Relaxed structures from a DFT study of these cases:
- an N vacancy with added Cl near the interface of SiO2 on Si3N4
- an N vacancy near the interface of SiO2 on Si3N4

They can include metastable forms and reference structures, such as a clean host or a free molecule. Learned potentials proposed many of the starting structures, and made any amorphous part.

A periodic cell (ClH11N80O75Si97), relaxed in r2SCAN:
264
Lattice="11.3 0 0 0 11.3 0 0.0291 0.0511 25.4063" pbc="T T T"
O 6.309 10.135 0.11
Si 6.88 8.615 0.231
N 1.808 6.475 0.321
Si 3.22 9.736 0.286
O 10.511 10.585 0.326
O 8.955 5.958 0.383
N 10.731 7.866 0.421
Si 9.658 2.251 0.68
O 4.983 5.93 0.8
N 4.192 8.372 0.798
O 11.114 2.942 0.918
N 1.683 9.272 0.86
Si 1.178 2.005 1.047
Si 6.12 4.812 1.091
N 3.791 11.151 1.063
N 8.327 3.099 1.267
Si 3.49 3.829 1.303
Si 5.526 10.916 1.254
Si 10.017 6.627 1.404
N 6.287 1.044 1.582
O 2.58 2.533 1.66
N 5.096 3.516 1.714
N 9.288 0.874 1.84
N 6.641 7.962 1.817
Si 1.537 6.132 1.939
Si 10.638 11.122 1.887
N 11.214 5.506 1.969
Si 7.794 1.598 2.054
N 0.694 0.879 2.213
N 2.727 4.965 2.311
N 7.12 5.283 2.43
Si 5.044 8.418 2.354
Si 1.325 9.187 2.562
Si 5.537 2.157 2.698
Si 8.057 3.893 2.78
N 5.226 10.058 2.774
Si 7.416 6.928 2.942
N 9.171 7.111 2.897
N 11.006 9.769 2.864
Si 3.777 11.02 2.857
H 10.293 9.052 2.959
N 1.497 7.536 3.058
N 7.092 2.548 3.386
Si 11.005 4.605 3.42
H 3.656 6.871 3.448
N 2.411 10.178 3.492
N 4.332 1.259 3.602
N 0.906 3.42 3.717
N 9.519 3.837 3.701
N 4.425 7.485 3.669
Si 0.734 1.693 3.825
Si 2.409 4.236 3.823
H 9.731 1.764 4.102
N 10.518 1.274 4.495
Si 9.693 6.704 4.526
N 11.193 5.976 4.614
N 6.858 7.364 4.574
N 2.437 5.649 4.721
Si 1.369 6.902 4.705
N 1.997 1.139 4.881
N 3.482 3.52 4.946
Si 3.558 1.861 5.069
H 7.464 2.442 5.146
N 8.487 5.533 5.117
Si 5.267 7.208 5.138
Si 1.934 10.712 5.081
Si 9.082 3.992 5.423
N 0.41 10.419 5.729
Si 10.376 0.304 5.84
N 9.311 7.761 5.838
N 8.114 2.681 5.907
Si 3.338 4.963 5.94
Si 7.825 6.825 5.911
N 4.875 5.682 6.013
H 5.586 10.721 6.107
N 1.885 7.659 6.201
N 3.081 10.127 6.238
H 10.95 4.899 6.337
N 9.008 10.671 6.281
N 5.094 8.29 6.519
N 4.207 1.525 6.64
N 10.254 4.214 6.609
Si 3.378 8.499 6.782
Si 4.376 11.105 6.831
Si 9.376 9.068 6.882
N 10.84 0.824 7.385
N 2.341 5.087 7.383
Si 5.81 5.257 7.407
N 7.026 6.532 7.376
Si 0.487 10.65 7.45
Si 7.488 2.464 7.477
N 6.075 3.535 7.535
Si 1.867 6.73 7.721
N 7.748 9.135 7.713
Si 8.048 10.864 7.727
N 6.857 0.821 7.793
Si 6.368 8.121 7.801
N 10.839 9.279 7.933
Si 4.696 2.545 8.034
Si 10.277 3.75 8.22
N 0.607 3.122 8.327
N 3.2 7.64 8.299
N 1.708 0.234 8.378
N 8.921 2.694 8.472
N 4.359 10.771 8.53
Si 0.541 1.471 8.569
Si 2 3.99 8.669
N 4.921 5.48 8.855
N 0.606 6.911 8.897
N 3.263 2.926 8.953
Si 5.737 0.374 9.108
N 8.877 11.144 9.214
Si 0.289 8.563 9.267
Si 4.319 6.974 9.428
N 5.654 8.079 9.387
N 10.222 4.835 9.545
Si 2.832 10.813 9.47
Si 9.33 1.476 9.616
N 5.315 1.919 9.584
H 5.351 4.951 9.608
N 1.746 9.482 9.89
H 9.345 4.89 10.041
N 10.994 1.323 10.083
N 1.73 4.836 10.151
Si 0.245 5.718 10.163
N 6.433 10.626 10.221
Si 3.84 2.223 10.459
Si 5.765 9.136 10.696
Si 7.984 11.152 10.674
N 10.842 8.684 10.804
N 3.382 0.539 10.875
N 8.283 1.564 10.946
N 3.85 6.553 11.049
H 8.737 7.045 10.953
Si 2.93 5.048 11.339
Si 1.052 9.27 11.444
N 4.239 9.298 11.545
Si 0.268 1.041 11.668
N 3.671 3.472 11.706
Si 9.909 7.547 11.69
N 11.118 6.263 11.774
O 6.741 8.746 11.954
Si 4.076 10.903 12.238
Si 3.663 7.808 12.26
N 0.665 10.702 12.277
N 8.341 10.798 12.328
N 1.935 8.08 12.409
Si 8.691 1.221 12.549
O 2.194 5.46 12.75
N 10.335 1.61 12.791
Si 1.074 6.636 12.896
O 5.34 4.869 13.042
Si 6.974 10.004 12.994
N 5.652 11.173 12.965
N 9.508 8.221 13.216
H 9.955 9.13 13.314
Si 4.294 3.636 13.357
O 2.997 11.042 13.447
O 7.607 1.816 13.593
O 5.039 2.299 13.825
O 7.367 6.779 13.796
N 4.611 7.373 13.761
Si 1.439 10.739 13.803
Si 5.865 6.131 13.919
Si 6.156 1.179 13.98
Si 11.117 1.888 14.252
O 0.862 3.119 14.288
O 0.611 6.862 14.447
Si 8.294 7.999 14.401
O 3.288 3.88 14.646
N 7.277 9.419 14.594
O 0.684 0.569 14.658
O 1.268 9.411 14.689
O 6.039 5.353 15.339
O 9.984 2.134 15.355
Si 4.256 7.946 15.365
Si 1.298 7.979 15.425
O 6.386 0.574 15.472
Si 1.976 3.343 15.458
O 2.786 7.412 15.729
Cl 4.164 9.932 15.675
O 8.974 7.835 15.871
Si 7.184 10.527 15.991
O 2.242 1.914 16.238
O 1.282 4.382 16.536
O 5.367 7.481 16.461
O 10.301 5.852 16.846
Si 6.156 6.089 16.764
Si 10.055 2.003 16.949
O 0.672 8.241 16.89
Si 9.137 6.913 17.2
Si 1.572 0.938 17.402
O 11.267 1.057 17.405
O 8.598 1.473 17.356
O 7.648 6.272 17.359
O 6.433 10.124 17.416
Si 11.268 4.713 17.464
O 1.824 10.614 17.473
O 10.309 3.429 17.634
O 5.353 5.158 17.765
Si 1.101 9.278 18.082
O 4.656 2.791 18.326
O 7.234 3.355 18.63
O 9.52 7.642 18.611
O 4.332 0.154 18.734
O 2.228 1.588 18.734
Si 7.878 1.874 18.737
Si 5.724 3.943 18.74
O 11 9.775 18.731
Si 5.837 10.847 18.753
O 0.383 5.163 18.946
O 6.689 0.871 19.045
Si 3.798 1.652 19.102
O 1.989 8.42 19.172
Si 9.883 8.932 19.541
O 8.493 9.696 19.824
O 8.992 1.608 19.863
O 5.967 9.899 20.07
O 5.64 4.631 20.191
O 3.771 6.595 20.179
Si 0.652 5.001 20.527
Si 2.435 7.498 20.454
O 3.897 2.165 20.633
O 1.771 3.837 20.682
O 1.26 6.463 20.942
O 10.546 8.785 21.033
Si 7.331 9.888 20.954
Si 4.758 5.651 21.078
Si 8.924 1.026 21.373
O 10.601 4.56 21.363
Si 3.073 3.275 21.469
O 7.639 0.044 21.645
O 10.215 0.1 21.658
O 2.849 8.482 21.686
O 3.892 4.593 21.962
O 5.74 6.564 21.959
O 7.283 8.7 22.05
Si 10.813 9.977 22.135
O 8.904 2.424 22.194
O 1.095 10.277 22.355
Si 10.024 3.557 22.54
O 2.628 2.455 22.765
Si 6.792 7.379 22.872
Si 2.172 9.222 22.943
O 11.271 2.66 23.016
O 8.06 6.432 23.25
O 10.125 9.455 23.495
Si 1.403 2.92 23.676
O 1.439 4.604 23.744
O 9.376 4.343 23.801
O 1.27 8.151 23.771
O 3.68 6.544 23.987
O 3.215 9.834 24.038
N 6.115 7.764 24.395
Si 8.316 5.369 24.461
Si 2.541 5.496 24.555
H 9.563 1.784 24.729
O 1.531 1.854 24.894
O 6.903 4.763 25.026
Si 4.697 7.163 25.128
Si 9.967 9.267 25.085
O 3.365 4.231 25.158
O 8.45 8.882 25.349
Si 1.083 7.993 25.364

A periodic cell (ClH11N80O75Si97, charge +2), relaxed in r2SCAN:
264
Lattice="11.3 0 0 0 11.3 0 0.0291 0.0511 25.4063" pbc="T T T"
O 6.314 10.136 0.11
Si 6.885 8.617 0.23
N 1.814 6.478 0.315
Si 3.229 9.739 0.284
O 10.516 10.589 0.33
O 8.966 5.952 0.386
N 10.738 7.871 0.423
Si 9.665 2.254 0.68
O 4.987 5.93 0.8
N 4.197 8.373 0.797
O 11.12 2.947 0.922
N 1.689 9.277 0.857
Si 1.185 2.012 1.047
Si 6.125 4.812 1.087
N 3.795 11.155 1.064
N 8.329 3.099 1.265
Si 3.497 3.833 1.304
Si 5.532 10.918 1.252
Si 10.025 6.629 1.401
N 6.292 1.045 1.588
O 2.582 2.542 1.67
N 5.102 3.518 1.717
N 9.298 0.88 1.85
N 6.645 7.965 1.82
Si 1.547 6.138 1.934
Si 10.644 11.126 1.887
N 11.225 5.513 1.97
Si 7.799 1.597 2.053
N 0.7 0.886 2.218
N 2.74 4.975 2.315
N 7.124 5.284 2.432
Si 5.047 8.423 2.35
Si 1.329 9.192 2.556
Si 5.544 2.16 2.698
Si 8.061 3.894 2.772
N 5.229 10.061 2.777
Si 7.42 6.928 2.935
N 9.175 7.109 2.903
H 10.299 9.055 2.948
N 11.012 9.776 2.872
Si 3.782 11.022 2.854
N 1.502 7.543 3.057
N 7.1 2.548 3.391
Si 11.011 4.61 3.412
H 3.668 6.864 3.439
N 2.413 10.182 3.496
N 4.334 1.263 3.608
N 0.912 3.43 3.723
N 9.524 3.845 3.696
N 4.423 7.492 3.671
Si 0.739 1.704 3.818
Si 2.414 4.245 3.821
H 9.729 1.729 4.059
N 10.521 1.295 4.501
Si 9.695 6.705 4.526
N 11.195 5.981 4.621
N 6.861 7.354 4.58
N 2.436 5.658 4.728
Si 1.366 6.91 4.694
N 1.992 1.148 4.893
N 3.481 3.528 4.959
Si 3.556 1.869 5.06
H 7.481 2.441 5.125
N 8.504 5.527 5.146
Si 5.268 7.213 5.13
Si 1.932 10.721 5.071
Si 9.1 3.982 5.41
N 0.405 10.431 5.734
Si 10.372 0.319 5.831
N 9.308 7.767 5.847
N 8.12 2.677 5.902
Si 3.331 4.969 5.941
Si 7.826 6.819 5.914
N 4.862 5.697 6.028
H 5.589 10.726 6.121
N 1.876 7.67 6.204
H 10.989 4.86 6.306
N 3.069 10.137 6.252
N 9.008 10.685 6.288
N 5.092 8.3 6.522
N 4.202 1.532 6.649
N 10.292 4.179 6.592
Si 3.373 8.504 6.772
Si 4.37 11.112 6.825
Si 9.366 9.075 6.876
N 10.828 0.834 7.396
N 2.318 5.096 7.393
Si 5.806 5.272 7.405
N 7.027 6.543 7.388
Si 0.484 10.655 7.439
Si 7.476 2.481 7.455
N 6.069 3.547 7.536
Si 1.856 6.746 7.716
N 7.747 9.155 7.736
Si 8.046 10.877 7.719
N 6.861 0.836 7.802
Si 6.365 8.133 7.79
Si 4.689 2.559 8.021
N 10.826 9.305 7.953
Si 10.273 3.776 8.211
N 3.193 7.65 8.301
N 1.701 0.239 8.388
N 0.587 3.125 8.404
Si 0.549 1.473 8.547
N 8.907 2.73 8.475
N 4.361 10.788 8.539
Si 1.991 4.007 8.678
N 4.92 5.485 8.863
N 0.604 6.944 8.92
N 3.256 2.94 8.957
Si 5.735 0.394 9.099
N 8.867 11.186 9.231
Si 0.285 8.589 9.267
Si 4.317 6.982 9.413
N 5.652 8.093 9.389
N 10.213 4.854 9.546
Si 2.844 10.834 9.457
Si 9.298 1.523 9.602
N 5.313 1.935 9.587
H 5.373 4.975 9.616
H 9.291 5.094 9.882
N 1.772 9.494 9.888
N 11 1.311 10.115
N 1.707 4.85 10.164
Si 0.231 5.744 10.161
N 6.416 10.658 10.247
Si 3.847 2.246 10.448
Si 5.768 9.147 10.688
Si 7.964 11.186 10.674
N 10.865 8.744 10.841
N 3.358 0.565 10.895
N 8.282 1.602 10.97
N 3.849 6.562 11.046
H 8.733 7.135 10.974
Si 2.917 5.066 11.33
Si 1.117 9.244 11.427
Si 11.193 0.709 11.629
N 4.25 9.307 11.57
N 3.647 3.487 11.705
Si 9.913 7.603 11.717
N 11.11 6.308 11.783
O 6.745 8.764 11.963
Si 3.674 7.805 12.246
Si 4.082 10.922 12.224
N 0.756 10.723 12.272
N 8.341 10.832 12.341
N 1.954 8.091 12.431
Si 8.637 1.256 12.575
N 10.323 1.551 12.811
O 2.193 5.476 12.754
Si 1.073 6.645 12.898
O 5.371 4.856 13.024
Si 6.979 10.019 12.986
N 5.656 11.183 12.983
Si 4.282 3.658 13.339
N 9.488 8.271 13.256
H 10.027 9.111 13.441
O 3.03 11.053 13.479
O 7.601 1.821 13.669
O 5.014 2.309 13.798
O 7.38 6.808 13.8
N 4.62 7.333 13.761
Si 1.485 10.742 13.84
Si 5.908 6.102 13.904
Si 6.124 1.204 13.986
O 0.923 3.043 14.207
Si 11.127 1.867 14.274
Si 8.287 8.016 14.447
O 0.614 6.881 14.451
O 3.294 3.905 14.64
N 7.228 9.45 14.629
O 0.653 0.523 14.664
O 1.348 9.406 14.701
O 9.996 2.162 15.346
O 6.08 5.341 15.326
Si 1.986 3.322 15.434
Si 4.262 7.789 15.362
O 6.271 0.587 15.498
Si 1.28 7.976 15.453
Cl 4.25 9.896 15.67
O 2.78 7.431 15.783
O 8.957 7.873 15.91
Si 6.411 10.324 15.862
O 2.258 1.887 16.2
O 1.24 4.343 16.477
O 5.396 7.451 16.459
O 10.318 5.865 16.829
Si 6.201 6.04 16.774
O 0.647 8.258 16.894
Si 10.051 2.005 16.953
Si 9.164 6.921 17.229
O 8.607 1.427 17.327
Si 1.586 0.933 17.392
O 11.285 1.071 17.372
O 7.677 6.261 17.366
O 6.452 10.096 17.443
O 1.838 10.602 17.432
Si 11.26 4.704 17.458
O 10.274 3.438 17.623
O 5.367 5.114 17.736
Si 1.107 9.284 18.102
O 4.674 2.762 18.317
O 7.25 3.326 18.599
O 9.553 7.644 18.625
O 4.344 0.13 18.723
O 2.246 1.576 18.713
Si 7.901 1.849 18.719
Si 5.741 3.913 18.743
O 11.01 9.792 18.736
Si 5.846 10.838 18.813
O 0.412 5.139 18.923
O 6.705 0.854 19.031
Si 3.812 1.639 19.109
O 2.016 8.421 19.153
Si 9.904 8.939 19.568
O 9.018 1.583 19.835
O 8.5 9.684 19.824
O 5.986 9.879 20.097
O 5.664 4.633 20.17
O 3.794 6.596 20.167
Si 0.675 4.991 20.519
Si 2.458 7.495 20.454
O 3.911 2.149 20.631
O 1.802 3.833 20.66
O 1.274 6.462 20.909
O 10.575 8.792 21.043
Si 7.362 9.88 20.984
Si 4.782 5.65 21.074
O 10.623 4.559 21.347
Si 8.95 1.03 21.364
Si 3.091 3.27 21.472
O 7.66 0.051 21.635
O 10.237 0.102 21.645
O 2.857 8.486 21.676
O 3.921 4.584 21.947
O 5.765 6.567 21.945
O 7.314 8.696 22.069
Si 10.839 9.989 22.15
O 8.922 2.437 22.16
O 1.119 10.288 22.355
Si 10.042 3.562 22.534
O 2.64 2.452 22.761
Si 6.808 7.37 22.883
Si 2.188 9.224 22.945
O 11.286 2.659 23.005
O 8.075 6.424 23.252
O 10.136 9.469 23.499
Si 1.414 2.921 23.674
O 1.454 4.606 23.727
O 9.39 4.339 23.796
O 1.279 8.156 23.765
O 3.689 6.542 23.981
O 3.233 9.832 24.037
N 6.122 7.761 24.396
Si 8.329 5.361 24.464
Si 2.548 5.498 24.551
H 9.574 1.78 24.731
O 1.541 1.861 24.896
O 6.913 4.762 25.027
Si 4.702 7.162 25.127
Si 9.971 9.272 25.089
O 3.364 4.231 25.16
O 8.456 8.88 25.346
Si 1.089 7.996 25.359

A periodic cell (ClH11N80O75Si97, charge +2), relaxed in r2SCAN:
264
Lattice="11.3 0 0 0 11.3 0 0.0291 0.0511 25.4063" pbc="T T T"
O 6.312 10.137 0.111
Si 6.883 8.618 0.23
N 1.812 6.479 0.316
Si 3.227 9.74 0.285
O 10.514 10.589 0.33
O 8.965 5.952 0.387
N 10.736 7.872 0.423
Si 9.664 2.255 0.679
O 4.985 5.931 0.801
N 4.196 8.373 0.797
O 11.118 2.948 0.921
N 1.687 9.277 0.857
Si 1.184 2.012 1.047
Si 6.124 4.813 1.088
N 3.794 11.155 1.065
N 8.328 3.1 1.264
Si 3.495 3.834 1.304
Si 5.53 10.918 1.253
Si 10.023 6.63 1.402
N 6.29 1.045 1.588
O 2.581 2.542 1.671
N 5.1 3.519 1.718
N 9.296 0.881 1.85
N 6.643 7.966 1.82
Si 1.545 6.138 1.934
Si 10.643 11.127 1.886
N 11.223 5.514 1.971
Si 7.798 1.598 2.052
N 0.698 0.887 2.218
N 2.738 4.976 2.316
N 7.122 5.285 2.433
Si 5.046 8.424 2.35
Si 1.327 9.193 2.556
Si 5.543 2.161 2.699
Si 8.06 3.894 2.772
N 5.227 10.061 2.777
Si 7.418 6.929 2.936
N 9.173 7.11 2.903
H 10.298 9.056 2.948
N 11.01 9.777 2.872
Si 3.78 11.023 2.854
N 1.5 7.543 3.057
N 7.099 2.549 3.391
Si 11.009 4.612 3.413
H 3.666 6.866 3.44
N 2.412 10.183 3.496
N 4.333 1.264 3.608
N 0.91 3.431 3.723
N 9.523 3.846 3.695
N 4.422 7.493 3.671
Si 0.737 1.706 3.818
Si 2.413 4.247 3.821
H 9.726 1.728 4.056
N 10.52 1.298 4.502
Si 9.694 6.706 4.527
N 11.194 5.982 4.622
N 6.86 7.355 4.581
N 2.434 5.659 4.729
Si 1.365 6.911 4.695
N 1.99 1.149 4.894
N 3.479 3.529 4.959
Si 3.554 1.87 5.061
H 7.478 2.442 5.124
N 8.502 5.529 5.146
Si 5.266 7.215 5.13
Si 1.93 10.722 5.071
Si 9.098 3.983 5.41
N 0.403 10.432 5.734
Si 10.37 0.32 5.831
N 9.306 7.768 5.847
N 8.118 2.678 5.902
Si 3.329 4.97 5.941
Si 7.825 6.82 5.914
N 4.86 5.698 6.029
H 5.587 10.727 6.121
N 1.874 7.671 6.204
H 10.983 4.865 6.306
N 3.067 10.138 6.253
N 9.006 10.687 6.288
N 5.09 8.301 6.522
N 4.2 1.533 6.649
N 10.29 4.181 6.592
Si 3.371 8.506 6.773
Si 4.368 11.113 6.826
Si 9.364 9.077 6.876
N 10.826 0.835 7.396
N 2.316 5.098 7.394
Si 5.804 5.273 7.406
N 7.025 6.544 7.389
Si 0.482 10.656 7.439
Si 7.474 2.482 7.455
N 6.067 3.548 7.536
Si 1.854 6.747 7.716
N 7.745 9.156 7.736
Si 8.044 10.879 7.719
N 6.858 0.837 7.802
Si 6.363 8.135 7.79
Si 4.687 2.56 8.021
N 10.823 9.307 7.953
Si 10.271 3.777 8.211
N 3.191 7.651 8.302
N 1.699 0.24 8.387
N 0.584 3.126 8.404
Si 0.547 1.474 8.547
N 8.905 2.731 8.474
N 4.359 10.789 8.539
Si 1.989 4.008 8.678
N 4.918 5.487 8.864
N 0.602 6.946 8.92
N 3.253 2.942 8.957
Si 5.733 0.395 9.099
N 8.864 11.187 9.231
Si 0.282 8.591 9.267
Si 4.315 6.984 9.413
N 5.65 8.094 9.39
N 10.211 4.856 9.545
Si 2.842 10.835 9.457
Si 9.295 1.525 9.602
N 5.311 1.936 9.587
H 5.37 4.976 9.616
H 9.288 5.102 9.877
N 1.769 9.496 9.888
N 10.997 1.312 10.115
N 1.704 4.852 10.164
Si 0.229 5.746 10.161
N 6.414 10.659 10.247
Si 3.845 2.247 10.448
Si 5.766 9.149 10.688
Si 7.961 11.187 10.673
N 10.862 8.745 10.841
N 3.355 0.567 10.895
N 8.28 1.604 10.97
N 3.846 6.564 11.045
H 8.729 7.136 10.975
Si 2.914 5.067 11.33
Si 1.114 9.246 11.427
Si 11.191 0.71 11.629
N 4.248 9.309 11.569
N 3.644 3.488 11.705
Si 9.91 7.605 11.716
N 11.107 6.31 11.782
O 6.742 8.766 11.963
Si 3.671 7.806 12.246
Si 4.079 10.923 12.224
N 0.753 10.724 12.272
N 8.338 10.834 12.341
N 1.951 8.093 12.43
Si 8.634 1.258 12.575
N 10.32 1.552 12.811
O 2.19 5.477 12.754
Si 1.07 6.646 12.898
O 5.369 4.858 13.022
Si 6.976 10.022 12.986
N 5.653 11.185 12.983
Si 4.28 3.659 13.338
N 9.486 8.272 13.256
H 10.031 9.106 13.448
O 3.028 11.054 13.479
O 7.598 1.824 13.669
O 5.011 2.311 13.798
O 7.377 6.811 13.797
N 4.617 7.335 13.761
Si 1.482 10.743 13.84
Si 5.905 6.104 13.902
Si 6.122 1.206 13.986
O 0.921 3.043 14.207
Si 11.125 1.869 14.273
Si 8.284 8.017 14.446
O 0.61 6.883 14.45
O 3.291 3.907 14.64
N 7.225 9.451 14.629
O 0.651 0.525 14.664
O 1.345 9.407 14.701
O 9.993 2.165 15.345
O 6.078 5.343 15.324
Si 1.984 3.324 15.434
Si 4.26 7.79 15.361
O 6.269 0.589 15.498
Si 1.277 7.977 15.453
Cl 4.247 9.898 15.671
O 2.777 7.433 15.781
O 8.955 7.875 15.909
Si 6.408 10.326 15.862
O 2.257 1.888 16.199
O 1.237 4.344 16.478
O 5.393 7.452 16.458
O 10.316 5.866 16.828
Si 6.199 6.042 16.772
O 0.646 8.259 16.894
Si 10.049 2.007 16.952
Si 9.162 6.922 17.228
O 8.605 1.428 17.326
Si 1.584 0.934 17.392
O 11.283 1.074 17.371
O 7.675 6.262 17.365
O 6.449 10.097 17.443
O 1.835 10.603 17.432
Si 11.257 4.705 17.458
O 10.271 3.439 17.624
O 5.365 5.114 17.733
Si 1.105 9.286 18.102
O 4.672 2.763 18.317
O 7.248 3.327 18.599
O 9.551 7.645 18.625
O 4.342 0.131 18.721
O 2.244 1.578 18.713
Si 7.899 1.85 18.719
Si 5.739 3.915 18.742
O 11.008 9.792 18.737
Si 5.844 10.838 18.812
O 0.408 5.14 18.923
O 6.703 0.854 19.03
Si 3.809 1.64 19.108
O 2.014 8.422 19.152
Si 9.902 8.94 19.568
O 9.016 1.584 19.835
O 8.497 9.684 19.824
O 5.984 9.88 20.096
O 5.662 4.636 20.168
O 3.793 6.597 20.168
Si 0.673 4.992 20.519
Si 2.456 7.496 20.454
O 3.909 2.149 20.63
O 1.8 3.834 20.66
O 1.273 6.463 20.909
O 10.573 8.792 21.043
Si 7.359 9.881 20.984
Si 4.781 5.651 21.074
O 10.622 4.559 21.347
Si 8.948 1.031 21.364
Si 3.089 3.271 21.471
O 7.658 0.051 21.635
O 10.235 0.102 21.644
O 2.856 8.487 21.676
O 3.92 4.585 21.946
O 5.764 6.568 21.945
O 7.311 8.697 22.069
Si 10.836 9.989 22.149
O 8.921 2.437 22.16
O 1.117 10.289 22.356
Si 10.04 3.563 22.534
O 2.638 2.453 22.761
Si 6.806 7.371 22.883
Si 2.187 9.225 22.945
O 11.284 2.66 23.006
O 8.073 6.426 23.253
O 10.133 9.47 23.499
Si 1.413 2.922 23.674
O 1.452 4.607 23.727
O 9.388 4.339 23.795
O 1.277 8.156 23.765
O 3.687 6.543 23.982
O 3.231 9.832 24.037
N 6.12 7.761 24.396
Si 8.327 5.362 24.464
Si 2.546 5.499 24.551
H 9.572 1.782 24.729
O 1.54 1.862 24.896
O 6.911 4.763 25.027
Si 4.7 7.163 25.127
Si 9.969 9.272 25.089
O 3.362 4.232 25.161
O 8.454 8.881 25.347
Si 1.087 7.997 25.36
